Relaxed structures: amorphous LaLuO3 on 4H-SiC

The learned potential PET-MAD made the insulator by melting and quenching. DFT then relaxed each cell, the stacks only partly.

A periodic stack with two interfaces, and hydrogen caps where the channel is cut (C120H24La18Lu18O66Si120), relaxed in r2SCAN:
366
Lattice="9.2284 5.328 0 -9.2284 5.328 0 0 0 45.5517" pbc="T T T"
Si -3.058 5.332 0.017
Si 9.216 5.33 0.03
Si -4.616 7.972 0.043
Si -6.187 5.306 0.502
C 6.129 7.088 0.547
C -0.01 1.786 0.602
C -4.615 4.435 0.635
C -1.54 4.412 0.586
C 1.547 4.436 0.615
C 4.61 4.415 0.642
C -3.069 7.099 0.635
C -0.005 7.085 0.566
C 3.076 7.117 0.614
C -1.539 9.744 0.608
C 3.054 1.772 0.66
C 1.509 9.737 0.672
Si -0.011 1.786 2.491
Si -1.531 4.434 2.484
Si 1.533 4.442 2.494
Si 4.619 4.439 2.51
Si -3.062 7.109 2.509
Si 0 7.095 2.471
Si 3.077 7.101 2.49
Si 6.146 7.096 2.466
Si -1.544 9.762 2.495
Si 3.07 1.787 2.575
Si -4.605 4.43 2.563
Si 1.523 9.753 2.573
C -1.538 0.888 3.142
C 1.538 0.888 3.142
C -6.152 3.552 3.142
C -3.076 3.552 3.142
C 0 3.552 3.142
C 3.076 3.552 3.142
C 6.152 3.552 3.142
C -4.614 6.216 3.142
C -1.538 6.216 3.142
C 1.538 6.216 3.142
C 4.614 6.216 3.142
C 0 8.88 3.142
Si -1.538 0.888 5.036
Si 1.538 0.888 5.036
Si -6.152 3.552 5.036
Si -3.076 3.552 5.036
Si 0 3.552 5.036
Si 3.076 3.552 5.036
Si 6.152 3.552 5.036
Si -4.614 6.216 5.036
Si -1.538 6.216 5.036
Si 1.538 6.216 5.036
Si 4.614 6.216 5.036
Si 0 8.88 5.036
C -3.076 1.776 5.666
C 0 1.776 5.666
C 3.076 1.776 5.666
C -7.69 4.44 5.666
C -4.614 4.44 5.666
C -1.538 4.44 5.666
C 1.538 4.44 5.666
C 4.614 4.44 5.666
C 7.69 4.44 5.666
C -3.076 7.104 5.666
C 0 7.104 5.666
C 3.076 7.104 5.666
Si -3.076 1.776 7.554
Si 0 1.776 7.554
Si 3.076 1.776 7.554
Si -7.69 4.44 7.554
Si -4.614 4.44 7.554
Si -1.538 4.44 7.554
Si 1.538 4.44 7.554
Si 4.614 4.44 7.554
Si 7.69 4.44 7.554
Si -3.076 7.104 7.554
Si 0 7.104 7.554
Si 3.076 7.104 7.554
C 0 0 8.178
C -4.614 2.664 8.178
C -1.538 2.664 8.178
C 1.538 2.664 8.178
C 4.614 2.664 8.178
C -6.152 5.328 8.178
C -3.076 5.328 8.178
C 0 5.328 8.178
C 3.076 5.328 8.178
C 6.152 5.328 8.178
C -1.538 7.992 8.178
C 1.538 7.992 8.178
Si 0 0 10.071
Si -4.614 2.664 10.071
Si -1.538 2.664 10.071
Si 1.538 2.664 10.071
Si 4.614 2.664 10.071
Si -6.152 5.328 10.071
Si -3.076 5.328 10.071
Si 0 5.328 10.071
Si 3.076 5.328 10.071
Si 6.152 5.328 10.071
Si -1.538 7.992 10.071
Si 1.538 7.992 10.071
C -3.076 1.776 10.702
C 0 1.776 10.702
C 3.076 1.776 10.702
C -7.69 4.44 10.702
C -4.614 4.44 10.702
C -1.538 4.44 10.702
C 1.538 4.44 10.702
C 4.614 4.44 10.702
C 7.69 4.44 10.702
C -3.076 7.104 10.702
C 0 7.104 10.702
C 3.076 7.104 10.702
H -3.076 1.776 11.772
H 0 1.776 11.772
H 3.076 1.776 11.772
H -7.69 4.44 11.772
H -4.614 4.44 11.772
H -1.538 4.44 11.772
H 1.538 4.44 11.772
H 4.614 4.44 11.772
H 7.69 4.44 11.772
H -3.076 7.104 11.772
H 0 7.104 11.772
H 3.076 7.104 11.772
H -3.076 1.776 15.632
H 0 1.776 15.632
H 3.076 1.776 15.632
H -7.69 4.44 15.632
H -4.614 4.44 15.632
H -1.538 4.44 15.632
H 1.538 4.44 15.632
H 4.614 4.44 15.632
H 7.69 4.44 15.632
H -3.076 7.104 15.632
H 0 7.104 15.632
H 3.076 7.104 15.632
C -3.076 1.776 16.702
C 0 1.776 16.702
C 3.076 1.776 16.702
C -7.69 4.44 16.702
C -4.614 4.44 16.702
C -1.538 4.44 16.702
C 1.538 4.44 16.702
C 4.614 4.44 16.702
C 7.69 4.44 16.702
C -3.076 7.104 16.702
C 0 7.104 16.702
C 3.076 7.104 16.702
Si 0 0 17.333
Si -4.614 2.664 17.333
Si -1.538 2.664 17.333
Si 1.538 2.664 17.333
Si 4.614 2.664 17.333
Si -6.152 5.328 17.333
Si -3.076 5.328 17.333
Si 0 5.328 17.333
Si 3.076 5.328 17.333
Si 6.152 5.328 17.333
Si -1.538 7.992 17.333
Si 1.538 7.992 17.333
C 0 0 19.227
C -4.614 2.664 19.227
C -1.538 2.664 19.227
C 1.538 2.664 19.227
C 4.614 2.664 19.227
C -6.152 5.328 19.227
C -3.076 5.328 19.227
C 0 5.328 19.227
C 3.076 5.328 19.227
C 6.152 5.328 19.227
C -1.538 7.992 19.227
C 1.538 7.992 19.227
Si -3.076 1.776 19.85
Si 0 1.776 19.85
Si 3.076 1.776 19.85
Si -7.69 4.44 19.85
Si -4.614 4.44 19.85
Si -1.538 4.44 19.85
Si 1.538 4.44 19.85
Si 4.614 4.44 19.85
Si 7.69 4.44 19.85
Si -3.076 7.104 19.85
Si 0 7.104 19.85
Si 3.076 7.104 19.85
C -3.076 1.776 21.738
C 0 1.776 21.738
C 3.076 1.776 21.738
C -7.69 4.44 21.738
C -4.614 4.44 21.738
C -1.538 4.44 21.738
C 1.538 4.44 21.738
C 4.614 4.44 21.738
C 7.69 4.44 21.738
C -3.076 7.104 21.738
C 0 7.104 21.738
C 3.076 7.104 21.738
Si -1.538 0.888 22.369
Si 1.538 0.888 22.369
Si -6.152 3.552 22.369
Si -3.076 3.552 22.369
Si 0 3.552 22.369
Si 3.076 3.552 22.369
Si 6.152 3.552 22.369
Si -4.614 6.216 22.369
Si -1.538 6.216 22.369
Si 1.538 6.216 22.369
Si 4.614 6.216 22.369
Si 0 8.88 22.369
C -1.538 0.888 24.262
C 1.538 0.888 24.262
C -6.152 3.552 24.262
C -3.076 3.552 24.262
C 0 3.552 24.262
C 3.076 3.552 24.262
C 6.152 3.552 24.262
C -4.614 6.216 24.262
C -1.538 6.216 24.262
C 1.538 6.216 24.262
C 4.614 6.216 24.262
C 0 8.88 24.262
Si -1.549 4.43 24.828
Si 1.549 4.435 24.828
Si 0.005 7.124 24.847
Si 0 1.765 24.898
Si 3.072 1.773 24.924
Si -7.679 4.435 24.935
Si -4.621 4.446 24.924
Si 4.62 4.445 24.912
Si 7.689 4.44 24.923
Si -3.079 7.112 24.891
Si 3.084 7.111 24.912
Si 6.153 7.099 24.92
C -1.543 4.434 26.725
C 1.541 4.448 26.733
C -3.06 7.121 26.744
C -3.071 1.786 26.825
C 0.001 1.771 26.767
C 3.067 1.802 26.836
C -4.609 4.462 26.823
C 4.615 4.451 26.799
C 0.019 7.132 26.773
C 3.084 7.108 26.794
C -1.52 9.766 26.811
C 1.561 9.754 26.834
Si -0.01 5.348 26.897
Si -4.625 2.679 27.445
Si -1.511 2.661 27.41
Si 1.491 2.682 27.414
Si 3.071 5.338 27.418
Si 6.172 5.318 27.449
Si -3.057 5.379 27.405
Si -4.574 7.996 27.422
Si -9.198 5.324 27.467
Si -6.151 5.351 27.496
Si -1.534 7.984 27.452
Si 1.568 7.979 27.514
O -1.45 2.815 29.037
O 1.349 2.937 29.033
O 2.897 5.29 29.036
O -2.837 5.364 28.984
O -1.446 7.866 29.046
O -4.455 7.971 29.04
O 0.109 0.095 29.063
O 6.164 5.286 29.091
O -6.149 5.431 29.139
O 1.556 7.836 29.136
O 4.552 7.997 29.102
La 0.357 4.997 30.037
Lu -3.087 3.763 30.3
Lu 4.453 6.043 30.343
Lu -0.939 1.165 30.529
La 3.026 2.21 30.502
Lu -2.751 8.746 30.456
La 2.617 9.12 30.819
O -2.954 1.812 31.275
O 4.468 4.108 31.295
O -1.428 4.556 31.518
O 7.753 4.745 31.476
O -4.474 4.535 31.692
O 0.504 1.927 31.94
O 1.396 4.833 31.972
O 3.502 7.08 31.991
O -2.593 7.83 32.458
O -5.845 6.974 32.786
O 1.1 9.235 32.896
La -3.059 5.809 33.068
Lu -0.168 3.71 33.186
Lu 5.575 7.131 33.268
La 1.508 6.862 33.358
Lu -1.318 9.468 33.444
La 3.833 3.849 33.497
Lu -7.715 6.148 33.678
O 5.899 5.14 34.01
O -0.525 5.796 34.021
O -1.967 2.935 34.326
O -0.384 0.384 34.738
O 1.135 2.8 34.697
O -4.715 2.873 34.732
O 2.801 5.695 34.828
O -1.331 8.472 35.515
O -6.909 5.411 35.584
O -3.158 5.862 35.69
O 4.11 2.96 35.829
Lu -3.184 3.779 35.927
Lu -0.916 6.397 36.108
Lu -0.581 2.112 36.154
Lu 3.34 7.432 36.27
La 6.008 4.5 36.382
Lu -5.219 6.211 36.456
La 2.115 4.151 36.605
O -0.257 4.381 36.572
O 1.19 7.37 36.633
La 0.46 9.704 36.569
O -4.897 3.854 37.271
O 4.266 5.875 37.251
O 7.857 5.552 37.417
O -2.243 2.917 37.604
O 0.855 2.2 37.784
O -1.102 6.415 38.365
O -5.36 6.554 38.531
O 5.784 3.909 38.721
La -0.502 4.058 38.987
O 1.989 4.973 38.956
Lu -3.881 3.092 39.059
La 1.139 7.263 39.214
O 0.514 9.672 39.239
Lu 4.163 5.4 39.381
La -3.185 6.988 39.391
La 1.803 1.095 39.58
Lu 7.519 4.98 39.561
O 3.439 7.479 39.712
O 6 6.563 39.901
O -2.633 4.435 40.256
O 0.69 2.969 40.942
O -1.894 8.38 40.983
O 0.425 6.388 41.278
O 4.387 4.734 41.469
O 8.017 5.762 41.537
O -4.06 6.733 41.603
O -7.372 5.611 41.824
La 1.954 4.759 42.228
La -1.633 5.758 42.268
La 5.782 6.81 42.329
La 0.176 9.015 42.263
Lu 5.742 3.402 42.502
Lu 0.142 1.696 42.608
La -5.401 5.66 42.993
O -1.549 2.541 43.787
O -4.641 2.889 43.839
O -1.628 7.937 43.809
O 1.634 2.654 43.889
O 6.116 5.127 43.889
O 0.019 5.203 43.855
O 1.537 8.14 43.885
O -9.129 5.308 43.981
O -3.158 5.32 43.95
O 3.173 5.411 43.951
O -4.731 7.803 43.984
Si -1.56 2.639 45.438
Si 1.529 2.679 45.516
Si 0.012 5.295 45.485
Si 3.094 5.339 45.544
Si 6.14 5.278 45.522
Si -1.543 7.97 45.469
Si 1.544 7.966 45.479
Si 4.58 7.995 45.45

A periodic stack with two interfaces, and hydrogen caps where the channel is cut (C120H24La18Lu18O66Si120), relaxed in r2SCAN:
366
Lattice="9.2284 5.328 0 -9.2284 5.328 0 0 0 45.7317" pbc="T T T"
Si 1.55 2.692 0.011
Si 4.624 2.674 0.007
Si 3.042 5.335 0.01
Si 6.126 5.309 0.011
Si -0.003 5.358 0.012
Si 1.515 8.008 0.05
Si -6.151 5.337 0.094
Si -1.506 8.016 0.055
C -0.006 1.803 0.577
C 3.081 1.796 0.643
C -4.609 4.422 0.61
C -1.55 4.427 0.563
C 4.588 4.44 0.637
C 1.523 4.451 0.642
C 7.707 4.473 0.61
C -3.066 7.092 0.581
C 3.059 7.105 0.623
C 6.136 7.102 0.588
C -7.7 4.459 0.651
C -0.003 7.111 0.678
Si -3.078 1.778 2.494
Si -0.004 1.78 2.492
Si 3.077 1.784 2.525
Si -4.607 4.432 2.509
Si -1.542 4.434 2.485
Si 1.536 4.441 2.52
Si 4.607 4.439 2.517
Si 7.698 4.45 2.506
Si -3.075 7.096 2.5
Si 0.001 7.103 2.536
Si 3.075 7.102 2.514
Si 1.531 9.771 2.525
C -1.538 0.888 3.142
C 1.538 0.888 3.142
C -6.152 3.552 3.142
C -3.076 3.552 3.142
C 0 3.552 3.142
C 3.076 3.552 3.142
C 6.152 3.552 3.142
C -4.614 6.216 3.142
C -1.538 6.216 3.142
C 1.538 6.216 3.142
C 4.614 6.216 3.142
C 0 8.88 3.142
Si -1.538 0.888 5.036
Si 1.538 0.888 5.036
Si -6.152 3.552 5.036
Si -3.076 3.552 5.036
Si 0 3.552 5.036
Si 3.076 3.552 5.036
Si 6.152 3.552 5.036
Si -4.614 6.216 5.036
Si -1.538 6.216 5.036
Si 1.538 6.216 5.036
Si 4.614 6.216 5.036
Si 0 8.88 5.036
C -3.076 1.776 5.666
C 0 1.776 5.666
C 3.076 1.776 5.666
C -7.69 4.44 5.666
C -4.614 4.44 5.666
C -1.538 4.44 5.666
C 1.538 4.44 5.666
C 4.614 4.44 5.666
C 7.69 4.44 5.666
C -3.076 7.104 5.666
C 0 7.104 5.666
C 3.076 7.104 5.666
Si -3.076 1.776 7.554
Si 0 1.776 7.554
Si 3.076 1.776 7.554
Si -7.69 4.44 7.554
Si -4.614 4.44 7.554
Si -1.538 4.44 7.554
Si 1.538 4.44 7.554
Si 4.614 4.44 7.554
Si 7.69 4.44 7.554
Si -3.076 7.104 7.554
Si 0 7.104 7.554
Si 3.076 7.104 7.554
C 0 0 8.178
C -4.614 2.664 8.178
C -1.538 2.664 8.178
C 1.538 2.664 8.178
C 4.614 2.664 8.178
C -6.152 5.328 8.178
C -3.076 5.328 8.178
C 0 5.328 8.178
C 3.076 5.328 8.178
C 6.152 5.328 8.178
C -1.538 7.992 8.178
C 1.538 7.992 8.178
Si 0 0 10.071
Si -4.614 2.664 10.071
Si -1.538 2.664 10.071
Si 1.538 2.664 10.071
Si 4.614 2.664 10.071
Si -6.152 5.328 10.071
Si -3.076 5.328 10.071
Si 0 5.328 10.071
Si 3.076 5.328 10.071
Si 6.152 5.328 10.071
Si -1.538 7.992 10.071
Si 1.538 7.992 10.071
C -3.076 1.776 10.702
C 0 1.776 10.702
C 3.076 1.776 10.702
C -7.69 4.44 10.702
C -4.614 4.44 10.702
C -1.538 4.44 10.702
C 1.538 4.44 10.702
C 4.614 4.44 10.702
C 7.69 4.44 10.702
C -3.076 7.104 10.702
C 0 7.104 10.702
C 3.076 7.104 10.702
H -3.076 1.776 11.772
H 0 1.776 11.772
H 3.076 1.776 11.772
H -7.69 4.44 11.772
H -4.614 4.44 11.772
H -1.538 4.44 11.772
H 1.538 4.44 11.772
H 4.614 4.44 11.772
H 7.69 4.44 11.772
H -3.076 7.104 11.772
H 0 7.104 11.772
H 3.076 7.104 11.772
H -3.076 1.776 15.632
H 0 1.776 15.632
H 3.076 1.776 15.632
H -7.69 4.44 15.632
H -4.614 4.44 15.632
H -1.538 4.44 15.632
H 1.538 4.44 15.632
H 4.614 4.44 15.632
H 7.69 4.44 15.632
H -3.076 7.104 15.632
H 0 7.104 15.632
H 3.076 7.104 15.632
C -3.076 1.776 16.702
C 0 1.776 16.702
C 3.076 1.776 16.702
C -7.69 4.44 16.702
C -4.614 4.44 16.702
C -1.538 4.44 16.702
C 1.538 4.44 16.702
C 4.614 4.44 16.702
C 7.69 4.44 16.702
C -3.076 7.104 16.702
C 0 7.104 16.702
C 3.076 7.104 16.702
Si 0 0 17.333
Si -4.614 2.664 17.333
Si -1.538 2.664 17.333
Si 1.538 2.664 17.333
Si 4.614 2.664 17.333
Si -6.152 5.328 17.333
Si -3.076 5.328 17.333
Si 0 5.328 17.333
Si 3.076 5.328 17.333
Si 6.152 5.328 17.333
Si -1.538 7.992 17.333
Si 1.538 7.992 17.333
C 0 0 19.227
C -4.614 2.664 19.227
C -1.538 2.664 19.227
C 1.538 2.664 19.227
C 4.614 2.664 19.227
C -6.152 5.328 19.227
C -3.076 5.328 19.227
C 0 5.328 19.227
C 3.076 5.328 19.227
C 6.152 5.328 19.227
C -1.538 7.992 19.227
C 1.538 7.992 19.227
Si -3.076 1.776 19.85
Si 0 1.776 19.85
Si 3.076 1.776 19.85
Si -7.69 4.44 19.85
Si -4.614 4.44 19.85
Si -1.538 4.44 19.85
Si 1.538 4.44 19.85
Si 4.614 4.44 19.85
Si 7.69 4.44 19.85
Si -3.076 7.104 19.85
Si 0 7.104 19.85
Si 3.076 7.104 19.85
C -3.076 1.776 21.738
C 0 1.776 21.738
C 3.076 1.776 21.738
C -7.69 4.44 21.738
C -4.614 4.44 21.738
C -1.538 4.44 21.738
C 1.538 4.44 21.738
C 4.614 4.44 21.738
C 7.69 4.44 21.738
C -3.076 7.104 21.738
C 0 7.104 21.738
C 3.076 7.104 21.738
Si -1.538 0.888 22.369
Si 1.538 0.888 22.369
Si -6.152 3.552 22.369
Si -3.076 3.552 22.369
Si 0 3.552 22.369
Si 3.076 3.552 22.369
Si 6.152 3.552 22.369
Si -4.614 6.216 22.369
Si -1.538 6.216 22.369
Si 1.538 6.216 22.369
Si 4.614 6.216 22.369
Si 0 8.88 22.369
C -1.538 0.888 24.262
C 1.538 0.888 24.262
C -6.152 3.552 24.262
C -3.076 3.552 24.262
C 0 3.552 24.262
C 3.076 3.552 24.262
C 6.152 3.552 24.262
C -4.614 6.216 24.262
C -1.538 6.216 24.262
C 1.538 6.216 24.262
C 4.614 6.216 24.262
C 0 8.88 24.262
Si -3.072 1.776 24.89
Si 0.005 1.768 24.92
Si 3.074 1.782 24.877
Si -7.692 4.447 24.89
Si -4.603 4.432 24.881
Si -1.546 4.429 24.884
Si 1.537 4.428 24.882
Si 4.604 4.442 24.903
Si -3.071 7.093 24.903
Si 0.003 7.105 24.915
Si 3.077 7.109 24.873
Si -1.531 9.766 24.91
C 3.086 1.786 26.746
C -4.585 4.41 26.745
C 3.075 7.12 26.734
C 0.019 1.754 26.842
C -1.551 4.401 26.761
C 1.526 4.41 26.758
C 4.58 4.444 26.822
C -7.679 4.47 26.777
C -3.06 7.068 26.805
C 6.162 7.09 26.773
C -1.523 9.757 26.824
C 0.015 7.104 26.868
Si -6.09 5.336 27.311
Si -0.019 5.265 27.335
Si -1.533 2.631 27.417
Si 6.147 5.324 27.373
Si 2.991 5.382 27.384
Si -4.606 7.957 27.369
Si 1.603 8.046 27.392
Si 4.61 7.969 27.401
Si 1.573 2.642 27.461
Si -3.07 5.264 27.46
Si -1.562 7.989 27.461
Si 0.026 10.64 27.51
O -5.914 5.43 28.909
O -0.094 5.126 28.979
O 6.127 5.305 29.015
O 2.772 5.517 29.007
O -4.546 7.913 29.012
O 4.603 7.904 29.01
O 1.696 8.22 29.034
O -1.513 2.615 29.086
O 1.599 2.659 29.119
O -3.02 5.169 29.104
O -1.615 8.007 29.146
O 0.043 10.561 29.193
La 4.245 4.43 30.225
La 0.253 7.018 30.216
Lu 0.088 3.511 30.269
Lu -3.22 2.781 30.494
Lu 7.543 4.876 30.513
Lu -3.387 6.773 30.461
La -6.938 4.785 30.579
O -2.946 8.715 31.408
O 5.845 6.18 31.517
O -5.22 6.477 31.645
O 0.855 5.143 31.674
O -4.894 3.441 31.788
O -1.398 3.074 31.917
O 1.303 8.29 31.93
O -2.465 5.704 32.23
La 3.128 6.758 32.313
O 3.855 4.494 32.699
O 8.21 5.109 32.727
Lu -4.375 4.986 33.022
La 2.947 2.416 33.349
Lu 5.961 4.497 33.26
La -0.628 5.027 33.388
Lu -1.317 1.718 33.56
O 0.684 2.658 33.742
O -6.374 5.297 33.893
La 0.853 9.209 34.144
O 2.701 7.138 34.4
O 6.015 6.38 34.636
O -3.676 8.296 34.702
O -0.446 7.234 34.888
O -4.013 4.305 35.055
O -1.298 3.249 35.446
Lu 4.458 7.574 35.531
O -0.067 0.291 35.735
O 2.824 2.055 35.667
Lu 0.714 2.46 35.982
Lu -5.691 5.433 36.081
Lu -2.165 7.627 36.18
O 2.079 8.995 36.34
La 4.115 3.805 36.664
Lu -2.524 4.515 36.707
La 1.29 6.513 36.712
O 1.609 4.204 36.833
O 3.852 6.147 36.968
O -3.81 6.31 36.969
O 6.527 4.128 37.126
La 7.132 6.413 37.14
O -1.045 5.993 37.414
O -3.67 2.944 37.485
Lu -8.393 4.855 37.698
O 0.113 1.726 37.997
O -6.461 5.56 38.148
O -0.323 8.654 38.634
O 4.097 3.184 38.914
O 1.713 6.146 39.078
La 1.403 3.59 39.254
La 4.149 6.976 39.261
O 6.239 6.133 39.362
La 6.661 3.869 39.547
La -4.771 6.296 39.456
Lu -0.405 6.541 39.68
O -2.574 6.903 40.231
O -0.397 4.457 40.327
O -4.656 2.883 41.245
O 1.757 2.843 41.508
O 4.045 5.336 41.502
O 7.32 4.276 41.716
O 0.126 7.132 41.664
O -5.096 6.389 41.812
O -7.267 4.277 41.943
La 6.119 6.389 42.348
La 2.421 7.039 42.4
La -0.236 3.9 42.611
La -2.794 7.179 42.628
Lu -7.317 6.254 42.731
Lu -0.057 9.026 42.737
Lu 3.377 3.733 42.776
Lu -4.873 4.377 42.791
O 0.191 0.128 44.016
O -1.619 2.577 43.962
O -3.154 5.241 43.973
O 4.499 7.932 44.03
O 1.644 2.74 44.079
O 4.666 2.699 44.082
O 6.031 5.229 44.132
O 2.953 5.324 44.085
O 0.021 5.421 44.115
O -6.114 5.383 44.202
O -1.403 8.073 44.159
O 1.437 8.053 44.16
Si -1.568 2.641 45.632
Si 0.029 0.042 45.682
Si -3.084 5.3 45.665
Si 4.583 7.963 45.692
